Relaxed point defects in Hg2Cd2ZnTe5 (I-4m2)

Each is one defect in a periodic cell, named by the atoms that it adds and removes. Nearby atoms may have rearranged, and its site needn't be the most stable one. Unless it was free, the lattice is the bulk crystal's, which may come from another functional.

One Te vacancy (Cd10Hg10Te24Zn5, charge +2), relaxed in r2SCAN+rVV10:
49
Lattice="9.0716 4.5358 0 4.5358 -9.0716 0 2.2679 2.2679 -16.1781" pbc="T T T"
Zn 11.366 -2.271 -16.174
Zn 11.364 2.281 -16.171
Te 6.798 -4.527 -14.814
Te 11.334 -4.544 -14.791
Te 6.838 -0.002 -14.768
Te 11.363 0.002 -14.793
Te 11.319 4.548 -14.775
Cd 9.047 -4.529 -13.183
Cd 4.538 -0.001 -13.181
Cd 13.636 -0.007 -13.162
Cd 9.119 -0.004 -13.133
Cd 9.04 4.524 -13.135
Te 4.42 -2.273 -11.488
Te 9.153 -2.294 -11.468
Te 13.524 -2.256 -11.469
Te 4.643 2.28 -11.495
Te 9.072 2.263 -11.451
Hg 6.775 -1.78 -10.216
Hg 2.295 1.774 -10.212
Hg 11.339 -2.269 -9.686
Hg 6.856 2.139 -9.747
Hg 11.274 2.405 -9.736
Te 11.263 -4.593 -8.146
Te 11.418 0.06 -8.149
Te 6.863 -0.084 -8.047
Te 2.208 0.09 -8.034
Hg 4.538 -0.018 -6.507
Hg 9.199 0.041 -6.442
Hg 8.939 4.486 -6.429
Hg 9.567 -4.56 -5.971
Hg 4.044 -4.525 -5.981
Te 4.55 -6.886 -4.708
Te 4.558 -2.176 -4.692
Te 9.074 -2.187 -4.713
Te 4.526 2.152 -4.695
Te 9.072 2.262 -4.739
Cd 2.254 -2.234 -3.051
Cd 6.801 -6.789 -3.011
Cd 6.825 -2.289 -3.012
Cd 11.346 -2.262 -3.019
Cd 6.82 2.229 -3.039
Te 11.342 -4.553 -1.419
Te 6.819 -4.538 -1.38
Te 2.273 0.004 -1.385
Te 6.825 -0.016 -1.381
Te 11.347 0.026 -1.413
Zn 4.533 -4.508 -0.012
Zn 4.549 -0.01 0
Zn 9.067 4.53 -0.017

One Te vacancy (Cd10Hg10Te24Zn5, charge -2), relaxed in r2SCAN+rVV10:
49
Lattice="9.0716 4.5358 0 4.5358 -9.0716 0 2.2679 2.2679 -16.1781" pbc="T T T"
Zn 6.8 2.27 -16.151
Zn 6.848 -6.78 -16.078
Zn 6.819 -2.281 -16.087
Zn 11.335 -2.253 -16.099
Zn 11.309 2.232 -16.075
Te 11.394 -4.545 -14.713
Te 6.772 0.016 -14.706
Te 11.35 4.531 -14.689
Te 6.864 -4.519 -14.597
Te 11.303 -0.026 -14.591
Cd 9.176 -4.686 -12.937
Cd 4.506 -0.131 -12.929
Cd 13.622 0.006 -12.892
Cd 8.995 0.154 -12.931
Cd 9.125 4.668 -12.934
Te 4.522 2.146 -11.263
Te 9.095 2.399 -11.262
Te 4.789 -2.308 -11.22
Te 13.372 -2.22 -11.229
Hg 10.385 -3.132 -10.95
Hg 7.799 -1.418 -10.947
Hg 6.668 -6.659 -9.624
Hg 11.483 2.144 -9.626
Hg 6.804 2.263 -9.377
Te 6.829 -4.212 -8.278
Te 11.284 -0.305 -8.277
Te 11.305 -4.299 -8.162
Te 6.83 -0.246 -8.159
Te 2.273 0.011 -8.057
Hg 4.521 -4.538 -6.712
Hg 8.995 -4.572 -6.562
Hg 9.125 0.036 -6.54
Hg 9.004 4.552 -6.457
Hg 4.602 -0.034 -6.441
Te 4.534 -6.727 -4.775
Te 4.502 -2.35 -4.757
Te 9.07 -2.274 -4.754
Te 4.558 2.282 -4.753
Te 9.055 2.258 -4.736
Cd 6.8 -6.783 -3.121
Cd 2.254 -2.299 -3.064
Cd 6.796 -2.277 -3.124
Cd 11.336 -2.256 -3.103
Cd 6.803 2.298 -3.051
Te 6.808 -4.531 -1.367
Te 2.265 0.019 -1.399
Te 6.804 -0.013 -1.386
Te 11.366 -4.496 -1.334
Te 11.329 -0.027 -1.323

One Te vacancy (Cd10Hg10Te24Zn5, charge +1, atomic moments summing to 0.6 μB), relaxed in r2SCAN+rVV10:
49
Lattice="9.0716 4.5358 0 4.5358 -9.0716 0 2.2679 2.2679 -16.1781" pbc="T T T"
Zn 6.817 2.255 -16.174
Zn 11.361 2.283 -16.173
Te 6.798 -4.53 -14.828
Te 11.332 -4.542 -14.805
Te 6.827 -0.003 -14.77
Te 11.359 0.001 -14.806
Te 11.322 4.548 -14.779
Cd 9.047 -4.547 -13.193
Cd 4.535 -0.002 -13.165
Cd 13.635 0.009 -13.177
Cd 9.115 -0.012 -13.143
Cd 9.041 4.526 -13.145
Te 4.431 -2.28 -11.489
Te 9.175 -2.305 -11.507
Te 13.525 -2.248 -11.512
Te 4.641 2.283 -11.492
Te 9.071 2.26 -11.493
Hg 6.805 -1.789 -10.215
Hg 2.28 1.786 -10.204
Hg 11.353 -2.268 -9.679
Hg 6.884 2.143 -9.741
Hg 11.262 2.401 -9.738
Te 11.22 -4.599 -8.156
Te 11.463 0.066 -8.158
Te 6.872 -0.093 -8.046
Te 2.205 0.097 -8.032
Hg 4.546 -0.01 -6.507
Hg 9.222 0.048 -6.461
Hg 8.922 4.493 -6.458
Hg 4.034 -4.544 -5.94
Hg 9.603 -4.545 -5.913
Te 4.547 -6.918 -4.671
Te 4.561 -2.169 -4.681
Te 9.055 -2.156 -4.684
Te 4.509 2.149 -4.674
Te 9.067 2.271 -4.743
Cd 2.251 -2.235 -3.062
Cd 6.817 2.228 -3.051
Cd 6.803 -6.798 -2.993
Cd 6.81 -2.282 -2.997
Cd 11.333 -2.26 -3.017
Te 11.338 -4.556 -1.416
Te 6.811 -4.539 -1.371
Te 2.272 -0.008 -1.373
Te 6.822 -0.005 -1.369
Te 11.344 0.029 -1.408
Zn 4.53 -4.508 -0.01
Zn 9.095 -4.54 -0.004
Zn 9.065 4.525 -0.019

One Te vacancy (Cd10Hg10Te24Zn5, charge -1, atomic moments summing to 0.6 μB), relaxed in r2SCAN+rVV10:
49
Lattice="9.0716 4.5358 0 4.5358 -9.0716 0 2.2679 2.2679 -16.1781" pbc="T T T"
Zn 6.845 -6.774 -16.084
Zn 6.817 -2.299 -16.112
Zn 11.34 -2.237 -16.11
Zn 11.31 2.238 -16.082
Zn 6.801 2.273 -16.137
Te 11.374 -4.522 -14.69
Te 6.769 -0.006 -14.699
Te 11.343 4.537 -14.695
Te 6.864 -4.515 -14.59
Te 11.29 -0.022 -14.592
Cd 9.178 -4.616 -12.911
Cd 4.492 -0.046 -12.944
Cd 13.612 0.008 -12.913
Cd 8.971 0.096 -12.926
Cd 9.121 4.588 -12.948
Te 4.793 -2.261 -11.265
Te 13.365 -2.265 -11.268
Te 4.504 2.227 -11.241
Te 9.105 2.314 -11.246
Hg 10.424 -2.887 -10.831
Hg 7.749 -1.639 -10.832
Hg 6.649 -6.661 -9.575
Hg 11.495 2.128 -9.588
Hg 6.799 2.263 -9.37
Te 6.803 -4.196 -8.299
Te 11.334 -0.333 -8.295
Te 11.269 -4.302 -8.184
Te 6.886 -0.242 -8.177
Te 2.272 0.001 -8.072
Hg 4.536 -4.541 -6.661
Hg 8.952 -4.565 -6.556
Hg 4.616 -0.053 -6.468
Hg 9.194 0.025 -6.536
Hg 8.998 4.573 -6.473
Te 4.537 -6.742 -4.777
Te 4.512 -2.34 -4.767
Te 9.07 -2.275 -4.766
Te 4.563 2.27 -4.793
Te 9.055 2.266 -4.776
Cd 6.818 -6.798 -3.127
Cd 2.25 -2.29 -3.083
Cd 6.803 -2.268 -3.113
Cd 11.33 -2.262 -3.102
Cd 6.805 2.296 -3.075
Te 6.811 -4.539 -1.381
Te 2.27 0.009 -1.396
Te 6.797 0.001 -1.384
Te 11.365 -4.506 -1.345
Te 11.323 -0.021 -1.344

One Hg vacancy (Cd10Hg9Te25Zn5, charge -2), relaxed in r2SCAN+rVV10:
49
Lattice="9.0716 4.5358 0 4.5358 -9.0716 0 2.2679 2.2679 -16.1781" pbc="T T T"
Zn 6.802 -2.278 -16.142
Zn 11.321 -2.275 -16.146
Zn 2.266 2.265 -16.141
Zn 6.821 2.274 -16.148
Zn 11.345 2.276 -16.137
Te 6.802 -4.538 -14.719
Te 11.343 -4.537 -14.71
Te 6.796 0.005 -14.726
Te 11.353 -0.008 -14.722
Te 11.346 4.535 -14.717
Cd 9.084 -4.654 -12.979
Cd 13.6 -0.105 -12.961
Cd 9.073 -0.004 -13.024
Cd 4.552 0.104 -12.969
Cd 9.065 4.653 -12.975
Te 4.536 -2.264 -11.408
Te 9.054 -2.294 -11.394
Te 9.082 2.288 -11.397
Te 13.924 -2.268 -11.237
Te 4.229 2.263 -11.247
Hg 11.483 -2.312 -9.912
Hg 6.656 2.318 -9.904
Hg 6.773 -2.401 -9.594
Hg 11.358 2.414 -9.604
Te 6.79 -4.867 -8.302
Te 2.273 0.338 -8.301
Te 11.332 -4.533 -8.09
Te 6.773 0.026 -8.126
Te 11.356 -0.014 -8.132
Hg 4.665 -4.514 -6.552
Hg 8.917 -4.509 -6.569
Hg 9.213 4.498 -6.577
Hg 4.387 -0.033 -6.547
Hg 9.066 -0.002 -6.5
Te 4.527 -6.812 -4.794
Te 4.533 -2.269 -4.783
Te 9.068 -2.282 -4.775
Te 4.536 2.271 -4.793
Te 9.079 2.282 -4.775
Cd 6.799 -6.8 -3.139
Cd 2.271 -2.266 -3.104
Cd 6.801 -2.259 -3.114
Cd 11.352 -2.278 -3.117
Cd 6.788 2.278 -3.126
Te 6.793 -4.536 -1.414
Te 11.331 -4.539 -1.402
Te 2.278 0.012 -1.405
Te 6.816 0.008 -1.412
Te 11.338 -0.005 -1.409

One interstitial Te atom (Cd10Hg10Te26Zn5, charge -2), loosely relaxed in r2SCAN+rVV10:
51
Lattice="9.0716 4.5358 0 4.5358 -9.0716 0 2.2679 2.2679 -16.1781" pbc="T T T"
Zn 11.243 2.27 -15.994
Zn 6.959 2.342 -15.889
Te 6.794 -0.115 -14.805
Te 11.379 4.701 -14.823
Te 6.786 -4.507 -14.731
Te 11.211 -4.316 -14.712
Te 11.427 -0.11 -14.745
Te 9.039 2.365 -13.176
Cd 9.068 5.16 -13.186
Cd 9.092 -0.436 -13.129
Cd 4.543 0.07 -13.142
Cd 13.646 -0.029 -12.964
Cd 8.981 -4.369 -12.947
Te 4.702 -2.177 -11.446
Te 4.369 2.311 -11.441
Te 8.996 -2.26 -11.084
Te 13.665 -2.143 -11.099
Hg 7.062 2.204 -11.025
Hg 11.075 2.287 -11.019
Te 9.085 1.688 -9.326
Hg 6.916 -6.878 -9.232
Hg 11.326 -2.288 -9.249
Hg 6.691 -2.02 -9.237
Te 11.249 -4.823 -8.168
Te 2.369 -0.265 -8.033
Te 11.46 0.102 -7.891
Te 6.757 -4.474 -7.849
Te 6.673 0.213 -7.679
Hg 9.028 4.493 -6.616
Hg 9.197 -4.425 -6.401
Hg 9.132 -0.218 -6.298
Hg 4.462 -4.787 -6.146
Hg 4.37 -0.038 -6.125
Te 9.129 2.253 -4.737
Te 4.598 -7.066 -4.582
Te 4.483 -2.381 -4.563
Te 4.548 2.354 -4.628
Te 9.042 -2.352 -4.509
Cd 6.887 2.275 -3.099
Cd 6.869 -6.801 -2.975
Cd 11.382 -2.275 -3.004
Cd 2.205 -2.214 -2.952
Cd 6.714 -2.187 -2.958
Te 11.4 -4.562 -1.375
Te 6.722 -4.501 -1.379
Te 11.211 -0.014 -1.351
Te 2.433 0.045 -1.282
Te 6.8 0.072 -1.305
Zn 9.053 -4.506 -0.112
Zn 4.656 -8.967 -0.044
Zn 4.412 -4.582 -0.036

One interstitial Te atom (Cd10Hg10Te26Zn5, charge -1, atomic moments summing to 0.6 μB), loosely relaxed in r2SCAN+rVV10:
51
Lattice="9.0716 4.5358 0 4.5358 -9.0716 0 2.2679 2.2679 -16.1781" pbc="T T T"
Zn 6.872 2.325 -16.159
Zn 2.394 2.326 -16.145
Te 11.431 4.54 -14.876
Te 11.384 -4.469 -14.787
Te 6.851 -4.441 -14.808
Te 11.388 0.024 -14.763
Te 6.904 0.071 -14.763
Cd 4.599 0.08 -13.199
Cd 9.194 4.821 -13.235
Cd 9.13 -4.219 -13.145
Cd 13.683 0.122 -13.118
Cd 9.16 0.208 -13.037
Te 4.027 2.434 -11.754
Te 9.09 2.58 -11.623
Te 4.688 -2.132 -11.505
Te 13.484 -2.117 -11.451
Te 9.082 -2.075 -11.391
Hg 6.138 1.907 -10.232
Hg 11.397 2.24 -9.983
Hg 6.804 -2.462 -9.699
Hg 6.53 -6.995 -9.65
Hg 11.279 -2.178 -9.573
Te 8.195 0.98 -8.856
Te 11.219 -4.629 -8.317
Te 2.283 -0.16 -8.068
Te 6.838 -4.734 -8.027
Te 11.499 0.109 -8.029
Te 6.88 -0.878 -7.282
Hg 8.901 4.527 -6.653
Hg 9.17 -4.357 -6.495
Hg 4.626 -4.557 -6.272
Hg 4.472 0.282 -6.34
Hg 9.579 -0.156 -5.899
Te 4.581 -6.921 -4.739
Te 4.487 -2.209 -4.714
Te 9.075 2.387 -4.741
Te 4.58 2.473 -4.648
Te 9.184 -2.495 -4.412
Cd 6.817 -6.75 -3.074
Cd 6.726 -2.252 -3.075
Cd 2.239 -2.198 -3.057
Cd 6.867 2.321 -3.041
Cd 11.546 -2.31 -2.927
Te 6.802 -4.498 -1.379
Te 6.834 0.024 -1.424
Te 11.356 0.048 -1.415
Te 2.358 0.066 -1.391
Te 11.43 -4.549 -1.277
Zn 9.09 -4.488 -0.006
Zn 4.535 -4.445 -0.01
Zn 9.084 -0.03 -0.033

One interstitial Hg atom (Cd10Hg11Te25Zn5, charge +2), relaxed in r2SCAN+rVV10:
51
Lattice="9.0716 4.5358 0 4.5358 -9.0716 0 2.2679 2.2679 -16.1781" pbc="T T T"
Te 6.825 -4.534 -14.805
Te 11.341 -4.532 -14.79
Te 6.788 0.008 -14.802
Te 11.336 0.001 -14.819
Te 11.347 4.54 -14.793
Cd 9.08 -4.518 -13.152
Cd 9.069 -0.135 -13.226
Cd 13.612 0.136 -13.232
Cd 9.076 4.536 -13.176
Cd 4.534 -0.014 -13.149
Te 4.541 -2.251 -11.455
Te 9.062 -2.284 -11.452
Te 13.625 -2.192 -11.478
Te 9.047 2.195 -11.471
Te 4.528 2.271 -11.513
Hg 6.8 -2.271 -9.805
Hg 11.262 -2.172 -9.759
Hg 11.417 2.171 -9.756
Hg 6.93 -6.741 -9.748
Hg 6.659 2.212 -9.747
Hg 9.077 4.534 -9.704
Te 6.774 -4.506 -8.113
Te 6.826 -0.029 -8.117
Te 11.25 -4.534 -8.022
Te 2.355 -0.001 -8.022
Te 11.33 -0.001 -8.033
Hg 4.542 -4.539 -6.407
Hg 9.046 0 -6.4
Hg 9.065 4.531 -6.269
Hg 8.816 -4.502 -6.246
Hg 4.794 -0.038 -6.24
Te 4.542 -6.769 -4.732
Te 4.522 -2.313 -4.709
Te 9.085 -2.227 -4.707
Te 9.069 2.233 -4.723
Te 4.534 2.267 -4.72
Cd 6.792 -6.815 -3.056
Cd 6.804 -2.265 -3.061
Cd 11.362 -2.262 -3.053
Cd 6.809 2.283 -3.058
Cd 2.25 -2.263 -3.049
Te 6.806 -4.537 -1.424
Te 11.344 -4.53 -1.412
Te 2.274 0 -1.409
Te 6.799 0.005 -1.424
Te 11.337 0.005 -1.407
Zn 9.072 -4.551 -0.034
Zn 4.542 -4.529 -0.033
Zn 4.545 0.013 -0.024
Zn 9.058 0.019 -0.034
Zn 9.074 4.534 -0.027

One interstitial Hg atom (Cd10Hg11Te25Zn5, charge +1, atomic moments summing to 0.7 μB), relaxed in r2SCAN+rVV10:
51
Lattice="9.0716 4.5358 0 4.5358 -9.0716 0 2.2679 2.2679 -16.1781" pbc="T T T"
Te 6.823 -4.521 -14.811
Te 11.35 -4.532 -14.767
Te 6.786 -0.001 -14.811
Te 11.339 0.001 -14.841
Te 11.334 4.537 -14.774
Cd 9.074 -0.157 -13.225
Cd 13.606 0.154 -13.226
Cd 9.071 -4.541 -13.141
Cd 4.538 0.007 -13.141
Cd 9.075 4.533 -13.105
Te 13.625 -2.124 -11.528
Te 9.046 2.12 -11.525
Te 4.53 2.269 -11.479
Te 9.066 -2.311 -11.443
Te 4.536 -2.225 -11.446
Hg 6.798 -2.27 -9.787
Hg 11.304 -2.212 -9.77
Hg 11.371 2.212 -9.769
Hg 6.878 -6.779 -9.742
Hg 6.715 2.244 -9.74
Hg 9.073 4.53 -9.706
Te 6.763 -4.519 -8.104
Te 6.835 -0.019 -8.104
Te 11.335 0.001 -8.066
Te 11.182 -4.524 -7.984
Te 2.424 -0.01 -7.983
Hg 4.528 -4.537 -6.41
Hg 9.065 0.004 -6.414
Hg 9.067 4.534 -6.36
Hg 8.864 -4.507 -6.27
Hg 4.734 -0.026 -6.262
Te 4.537 -6.789 -4.742
Te 4.545 -2.315 -4.695
Te 9.068 -2.22 -4.701
Te 4.529 2.27 -4.691
Te 9.075 2.255 -4.742
Cd 6.781 -6.823 -3.056
Cd 2.256 -2.262 -3.068
Cd 11.353 -2.266 -3.069
Cd 6.818 2.287 -3.072
Cd 6.811 -2.263 -3.042
Te 6.818 -4.544 -1.418
Te 11.354 -4.53 -1.412
Te 2.27 -0.009 -1.397
Te 6.792 0.02 -1.418
Te 11.334 0.004 -1.418
Zn 9.086 -4.557 -0.029
Zn 4.542 -4.525 -0.043
Zn 4.543 0.019 -0.009
Zn 9.056 0.024 -0.035
Zn 9.071 4.532 -0.006

One interstitial Cd atom (Cd11Hg10Te25Zn5, charge +2), relaxed in r2SCAN+rVV10:
51
Lattice="9.0716 4.5358 0 4.5358 -9.0716 0 2.2679 2.2679 -16.1781" pbc="T T T"
Te 6.824 -4.534 -14.799
Te 11.334 -4.531 -14.796
Te 6.791 0.009 -14.798
Te 11.338 0 -14.81
Te 11.351 4.539 -14.8
Cd 9.068 -0.119 -13.215
Cd 13.615 0.117 -13.22
Cd 9.076 4.537 -13.196
Cd 9.08 -4.517 -13.147
Cd 4.533 -0.018 -13.147
Te 4.538 -2.259 -11.455
Te 9.06 -2.278 -11.453
Te 13.621 -2.223 -11.462
Te 9.048 2.227 -11.462
Te 4.526 2.269 -11.511
Hg 6.797 -2.267 -9.805
Hg 11.256 -2.179 -9.756
Hg 11.414 2.186 -9.754
Hg 6.928 -6.76 -9.744
Hg 6.663 2.231 -9.747
Cd 9.075 4.536 -9.691
Te 6.78 -4.509 -8.121
Te 6.826 -0.021 -8.124
Te 11.254 -4.526 -8.028
Te 2.353 -0.005 -8.024
Te 11.333 0.002 -8.045
Hg 4.546 -4.544 -6.416
Hg 9.048 0.003 -6.409
Hg 9.067 4.533 -6.284
Hg 8.799 -4.502 -6.234
Hg 4.812 -0.042 -6.228
Te 4.542 -6.774 -4.735
Te 4.523 -2.322 -4.71
Te 9.087 -2.223 -4.71
Te 9.067 2.238 -4.731
Te 4.534 2.267 -4.718
Cd 6.791 -6.815 -3.055
Cd 2.246 -2.262 -3.053
Cd 6.805 -2.268 -3.063
Cd 11.364 -2.265 -3.053
Cd 6.811 2.284 -3.057
Te 6.805 -4.537 -1.422
Te 11.344 -4.53 -1.41
Te 2.275 -0.001 -1.411
Te 6.8 0.004 -1.424
Te 11.338 0.004 -1.41
Zn 4.539 -4.528 -0.03
Zn 9.07 -4.547 -0.035
Zn 0.004 0.002 -0.027
Zn 4.546 0.01 -0.026
Zn 9.06 0.012 -0.034

Te in place of one Hg atom (Cd10Hg9Te26Zn5, charge +1, atomic moments summing to 0.6 μB), relaxed in r2SCAN+rVV10:
50
Lattice="9.0716 4.5358 0 4.5358 -9.0716 0 2.2679 2.2679 -16.1781" pbc="T T T"
Te 11.338 -4.552 -14.802
Te 6.831 -4.526 -14.802
Te 6.817 0.002 -14.785
Te 11.321 -0.002 -14.803
Te 11.373 4.531 -14.81
Cd 13.615 0.066 -13.203
Cd 9.097 4.431 -13.203
Cd 9.088 -4.571 -13.123
Cd 4.555 0.033 -13.128
Cd 9.077 0.003 -13.116
Te 13.494 -2.281 -11.634
Te 4.527 -2.257 -11.476
Te 9.075 -2.285 -11.478
Te 4.416 2.264 -11.425
Te 9.012 2.263 -11.435
Hg 6.804 -2.233 -9.864
Hg 11.318 2.256 -9.864
Hg 11.327 -2.209 -9.81
Hg 6.685 2.273 -9.815
Te 6.34 -6.774 -9.309
Te 11.408 -4.511 -8.166
Te 6.845 0.005 -8.144
Te 11.386 0.031 -8.123
Te 6.909 -4.316 -7.884
Te 2.319 -0.185 -7.895
Hg 9.11 -0.013 -6.475
Hg 4.498 -4.488 -6.361
Hg 9.346 -4.528 -6.309
Hg 4.743 -0.014 -6.336
Hg 8.988 4.482 -6.324
Te 4.531 -6.797 -4.765
Te 4.528 -2.252 -4.679
Te 9.085 -2.23 -4.739
Te 9.05 2.2 -4.726
Te 4.535 2.266 -4.726
Cd 6.78 -6.796 -3.087
Cd 2.231 -2.254 -3.057
Cd 6.828 -2.27 -3.068
Cd 11.351 -2.248 -3.073
Cd 6.792 2.263 -3.055
Te 6.818 -4.536 -1.426
Te 11.347 -4.528 -1.424
Te 2.267 0.016 -1.425
Te 6.803 -0.006 -1.413
Te 11.35 0.01 -1.414
Zn 4.539 -9.063 -0.025
Zn 4.552 -4.527 -0.026
Zn 9.082 -4.545 -0.024
Zn 4.532 -0.014 -0.027
Zn 9.074 -0.009 -0.028

Hg in place of one Te atom (Cd10Hg11Te24Zn5, charge -2), loosely relaxed in r2SCAN+rVV10:
50
Lattice="9.0716 4.5358 0 4.5358 -9.0716 0 2.2679 2.2679 -16.1781" pbc="T T T"
Zn 15.836 -2.204 -16.173
Zn 11.341 2.229 -16.167
Zn 6.829 2.265 -16.168
Te 11.361 -4.53 -14.757
Te 6.857 -0.05 -14.831
Te 11.222 4.553 -14.845
Te 6.769 -4.517 -14.708
Te 11.359 -0.046 -14.75
Cd 4.479 0.075 -13.332
Cd 9.071 -4.495 -13.063
Cd 9.078 -0.015 -13.071
Cd 13.575 -0.112 -12.955
Cd 9.047 4.614 -12.985
Te 4.359 -2.144 -11.626
Te 4.791 2.219 -11.595
Te 9.206 -2.242 -11.364
Te 9.187 2.256 -11.409
Te 13.918 -2.297 -11.246
Hg 6.729 -1.737 -10.167
Hg 6.986 2.44 -9.667
Hg 11.636 -2.387 -9.631
Hg 11.395 2.199 -9.522
Hg 7.867 -6.344 -9.149
Hg 5.928 -4.177 -9.023
Te 2.18 0.094 -8.131
Te 10.974 -4.526 -7.951
Te 6.766 0.049 -8.037
Te 11.576 -0.08 -7.927
Hg 7.826 -5.013 -6.686
Hg 8.878 4.52 -6.559
Hg 9.178 -0.223 -6.431
Hg 4.365 0.007 -6.367
Hg 5.135 -4.462 -6.231
Te 9.011 -2.585 -4.945
Te 9.07 2.191 -4.837
Te 4.484 -6.902 -4.707
Te 4.593 2.279 -4.691
Te 4.489 -2.201 -4.604
Cd 6.9 -2.268 -3.153
Cd 11.185 -2.294 -3.21
Cd 6.813 -6.912 -3.139
Cd 2.168 -2.263 -3.061
Cd 6.887 2.24 -3.078
Te 6.807 -4.587 -1.469
Te 11.331 -4.522 -1.441
Te 11.308 -0.051 -1.442
Te 6.832 -0.041 -1.411
Te 2.252 -0.016 -1.341
Zn 4.541 -4.593 -0.056
Zn 9.063 -4.569 -0.041

Hg in place of one Te atom (Cd10Hg11Te24Zn5, charge -4), loosely relaxed in r2SCAN+rVV10:
50
Lattice="9.0716 4.5358 0 4.5358 -9.0716 0 2.2679 2.2679 -16.1781" pbc="T T T"
Zn 15.826 -2.235 -16.165
Te 11.311 -4.551 -14.811
Te 6.764 -4.511 -14.758
Te 6.78 -0.021 -14.79
Te 11.363 -0.007 -14.77
Te 11.297 4.523 -14.816
Cd 9.069 -4.515 -13.077
Cd 4.481 -0.092 -13.098
Cd 9.072 -0.066 -13.106
Cd 9.02 4.593 -13.09
Cd 13.582 0.015 -12.961
Te 4.493 2.231 -11.538
Te 9.144 2.255 -11.513
Te 8.977 -2.266 -11.426
Te 13.819 -2.306 -11.412
Te 4.715 -2.234 -11.36
Hg 11.398 -2.129 -9.935
Hg 6.813 2.447 -9.915
Hg 11.442 2.116 -9.748
Hg 7.363 -6.546 -9.036
Hg 5.303 -4.548 -8.823
Hg 7.275 -2.387 -8.777
Te 11.453 -4.416 -8.18
Te 2.213 -0.132 -8.053
Te 11.401 -0.071 -7.976
Te 6.578 0.333 -8.026
Hg 8.651 -4.517 -7.586
Hg 8.965 -0.111 -6.565
Hg 9.061 4.468 -6.313
Hg 4.359 0.125 -6.174
Hg 6.235 -4.605 -6.024
Te 9.021 -2.429 -4.894
Te 4.429 -2.32 -4.792
Te 4.423 -6.803 -4.738
Te 9.016 2.147 -4.703
Te 4.511 2.526 -4.747
Cd 6.765 -2.247 -3.252
Cd 6.753 -6.851 -3.173
Cd 11.192 -2.285 -3.181
Cd 2.245 -2.234 -3.103
Cd 6.707 2.213 -3.105
Te 6.789 -4.526 -1.469
Te 11.313 -4.546 -1.423
Te 6.787 -0.059 -1.419
Te 2.224 0.014 -1.391
Te 11.33 -0.016 -1.444
Zn 4.543 -4.544 -0.043
Zn 9.047 -4.534 -0.036
Zn 4.51 -0.03 -0.025
Zn 9.073 -0.023 -0.033

Hg in place of one Te atom (Cd10Hg11Te24Zn5, charge +1, atomic moments summing to 0.6 μB), loosely relaxed in r2SCAN+rVV10:
50
Lattice="9.0716 4.5358 0 4.5358 -9.0716 0 2.2679 2.2679 -16.1781" pbc="T T T"
Zn 6.832 2.274 -16.169
Zn 11.376 2.282 -16.162
Te 6.809 -4.515 -14.801
Te 11.361 -4.52 -14.771
Te 6.815 0.02 -14.762
Te 11.34 -0.001 -14.784
Te 11.332 4.572 -14.787
Cd 9.072 -4.414 -13.14
Cd 9.089 0.02 -13.095
Cd 4.527 0.125 -13.138
Cd 13.612 0.061 -13.145
Cd 9.083 4.602 -13.096
Te 4.441 -2.173 -11.536
Te 8.983 -2.224 -11.401
Te 13.606 -2.177 -11.413
Te 9.069 2.32 -11.447
Te 4.613 2.388 -11.433
Hg 6.867 -7.17 -9.99
Hg 6.597 -2.546 -9.759
Hg 11.284 -2.308 -9.832
Hg 11.331 2.393 -9.783
Hg 6.879 2.22 -9.702
Te 6.874 -0.124 -8.17
Te 11.399 0.039 -8.196
Te 11.181 -4.536 -8.101
Hg 6.822 -4.683 -7.995
Te 2.238 0.043 -7.973
Hg 9.125 0.024 -6.469
Hg 4.667 0.062 -6.504
Hg 8.881 4.506 -6.453
Hg 9.012 -4.712 -6.252
Hg 4.189 -4.502 -6.175
Te 4.593 -6.837 -4.765
Te 9.099 -2.268 -4.814
Te 4.631 -2.196 -4.753
Te 9.115 2.264 -4.769
Te 4.577 2.132 -4.609
Cd 2.32 -2.252 -3.101
Cd 6.906 -2.259 -3.064
Cd 11.352 -2.251 -3.12
Cd 6.803 -6.796 -3.013
Cd 6.897 2.247 -3.034
Te 6.829 -4.516 -1.397
Te 11.363 -4.513 -1.445
Te 2.291 -0.012 -1.4
Te 6.84 -0.014 -1.382
Te 11.355 0.013 -1.44
Zn 4.547 -9.057 -0.033
Zn 4.548 -4.5 -0.019
Zn 9.115 -4.529 -0.013

Hg in place of one Te atom (Cd10Hg11Te24Zn5, charge -1, atomic moments summing to 0.6 μB), relaxed in r2SCAN+rVV10:
50
Lattice="9.0716 4.5358 0 4.5358 -9.0716 0 2.2679 2.2679 -16.1781" pbc="T T T"
Zn 11.375 2.245 -16.166
Zn 6.835 2.258 -16.16
Te 6.81 -0.018 -14.773
Te 11.368 -0.03 -14.751
Te 11.259 4.572 -14.83
Te 6.784 -4.525 -14.741
Te 11.371 -4.532 -14.741
Cd 4.455 0.168 -13.22
Cd 9.07 -4.46 -13.091
Cd 9.08 0.012 -13.09
Cd 13.601 -0.095 -12.997
Cd 9.078 4.628 -12.999
Te 4.419 -2.132 -11.631
Te 4.694 2.332 -11.456
Te 9.221 -2.225 -11.378
Te 9.169 2.281 -11.411
Te 13.895 -2.269 -11.249
Hg 6.78 -1.793 -10.119
Hg 6.987 2.434 -9.663
Hg 11.599 -2.362 -9.64
Hg 11.429 2.204 -9.641
Hg 7.531 -6.559 -9.189
Hg 5.746 -4.212 -9.034
Te 2.207 -0.003 -8.041
Te 6.8 0.047 -8.05
Te 11.546 -0.042 -7.957
Te 10.989 -4.515 -7.95
Hg 7.88 -4.961 -6.813
Hg 8.857 4.461 -6.524
Hg 9.164 -0.198 -6.411
Hg 4.466 0.043 -6.335
Hg 4.983 -4.573 -6.207
Te 9.017 -2.589 -4.973
Te 9.079 2.176 -4.809
Te 4.544 -6.943 -4.702
Te 4.591 -2.234 -4.666
Te 4.602 2.33 -4.72
Cd 11.202 -2.306 -3.221
Cd 6.875 -6.887 -3.094
Cd 2.243 -2.286 -3.115
Cd 6.952 -2.273 -3.117
Cd 6.861 2.224 -3.076
Te 11.327 -4.526 -1.454
Te 11.325 -0.051 -1.468
Te 6.8 -4.57 -1.434
Te 2.285 -0.044 -1.381
Te 6.844 -0.041 -1.393
Zn 4.524 -4.559 -0.035
Zn 9.067 -4.56 -0.023
Zn 13.584 -4.485 -0.036
